Relaxed structures: P21/c La2Si2O7(011) on F-43m SiC(110)

1 cell of La2Si2O7(011) on 6 of SiC(110), with [100] along [1-1-2]; the film is strained by −1.7% and −4.5% in the plane and +2.8% along its normal. The learned potential PET-MAD placed the film on the substrate, for up to three pairs of terminations. DFT then relaxed up to 6 Å on each side of the interface, with the rest of the substrate held and the rest of the film rigid, and the same atoms of each slab alone.

The strained slab of P21/c La2Si2O7(011) alone (24 La, 84 O and 24 Si atoms), relaxed in r2SCAN+rVV10:
132
Lattice="3.0762 4.3503 0 -12.3046 8.7007 0 0 0 35.84" pbc="T T F"
La -0.232 5.801 6.968
La -8.077 11.214 7.146
O -3.79 3.658 7.168
O -2.49 5.97 7.359
O -9.038 9.035 7.387
O -0.336 3.666 7.636
O -6.322 10.431 7.972
Si -3.269 4.806 8.191
La -3.252 8.168 8.322
O -11.392 8.765 8.485
O -1.819 1.695 8.635
O -9.914 11.045 8.592
Si -9.929 9.425 8.684
O -4.566 5.399 8.914
Si -1.079 3.116 8.98
O -5.495 8.146 9.035
Si -5.615 9.747 9.243
O -2.251 4.212 9.318
O -7.147 5.847 9.372
La 2.123 4.178 10.028
O -9.409 9.064 10.221
O -0.129 2.978 10.267
O -3.169 7.562 10.456
O -6.417 10.156 10.608
La -5.482 6.431 10.947
O -0.999 6.645 11.518
Si -10.095 9.536 11.63
O -11.668 9.157 11.666
Si -2.398 7.41 11.859
O -10.032 11.148 11.88
O 1.181 5.225 11.96
Si -5.895 9.88 12.108
O -7.533 6.176 12.518
O -5.745 8.286 12.456
O -5.171 4.485 12.567
Si -0.074 5.949 12.63
La -0.164 2.65 12.659
O -3.388 6.593 12.847
O -9.609 8.855 13.013
O -7.009 10.332 13.16
O -0.854 4.867 13.521
O -2.519 2.647 13.703
La -8.6 11.91 13.844
La -7.78 8.114 14.076
La -4.019 8.621 14.28
La -3.199 4.82 14.511
O -0.052 1.028 14.655
O 1.36 3.161 14.83
O -4.795 6.395 15.192
O -2.191 7.877 15.342
O -8.413 10.139 15.51
Si 0.59 2.064 15.75
La 0.668 5.373 15.7
O -7.344 6.206 15.839
O -9.719 7.906 15.771
O -6.032 8.441 15.916
Si -5.908 6.848 16.256
O -1.757 5.539 16.397
O -0.67 2.666 16.525
Si -9.372 9.305 16.511
Si -1.697 7.135 16.677
O -3.227 3.23 16.77
O -10.751 10.088 16.85
La -6.378 10.351 17.354
O -5.5 6.571 17.799
O -8.541 9.115 17.872
O 0.534 4.968 17.971
O -2.506 7.506 18.041
La -1.628 3.732 18.485
O 2.748 4.002 18.993
O -7.855 6.507 19.075
Si -6.306 6.948 19.163
Si 1.366 4.778 19.331
O -7.334 11.422 19.308
O -6.244 8.544 19.439
Si -2.097 7.234 19.585
O -1.969 5.641 19.926
O -3.738 3.527 20.003
O -1.364 1.829 20.069
La -8.673 8.702 20.145
Si -8.594 12.017 20.089
O 0.408 3.943 20.332
O -5.814 6.206 20.498
O -3.214 7.683 20.645
O -9.363 10.918 21.006
O -11.028 8.699 21.188
La -4.805 9.261 21.33
La -3.985 5.465 21.561
La -0.224 5.972 21.766
La 0.596 2.171 21.997
O -8.562 7.08 22.14
O -7.149 9.213 22.315
O -1 3.746 22.678
O 1.604 5.228 22.827
O -4.618 7.491 22.995
Si -7.92 8.116 23.236
La -7.842 11.425 23.186
O -3.549 3.557 23.324
O -5.924 5.257 23.256
O -2.237 5.792 23.401
Si -2.109 4.197 23.733
O 2.028 2.932 23.946
O -9.17 8.836 23.904
Si -5.593 6.661 23.987
Si 2.091 4.542 24.208
O -11.721 9.279 24.18
O -6.983 7.432 24.333
La -2.509 7.64 24.919
O -1.59 3.91 25.224
O -4.826 6.483 25.387
O -7.882 11.095 25.548
O 1.397 4.995 25.613
La -10.126 9.907 25.835
O -3.922 3.875 26.484
O -5.721 9.903 26.455
Si -2.374 4.327 26.592
O -2.495 5.928 26.792
Si -6.927 10.948 26.826
O -3.441 8.68 26.924
Si 1.924 4.658 27.154
O -9.295 8.023 27.211
O 0.29 1.009 27.343
O 1.932 3.037 27.257
La -4.741 5.894 27.535
Si -4.758 9.274 27.612
O -1.64 3.637 27.839
O -7.669 10.351 28.145
O 1.021 5.025 28.447
O -5.578 8.1 28.382
La 0.092 2.886 28.731
O -7.349 6.058 28.665
La -7.809 8.257 28.894
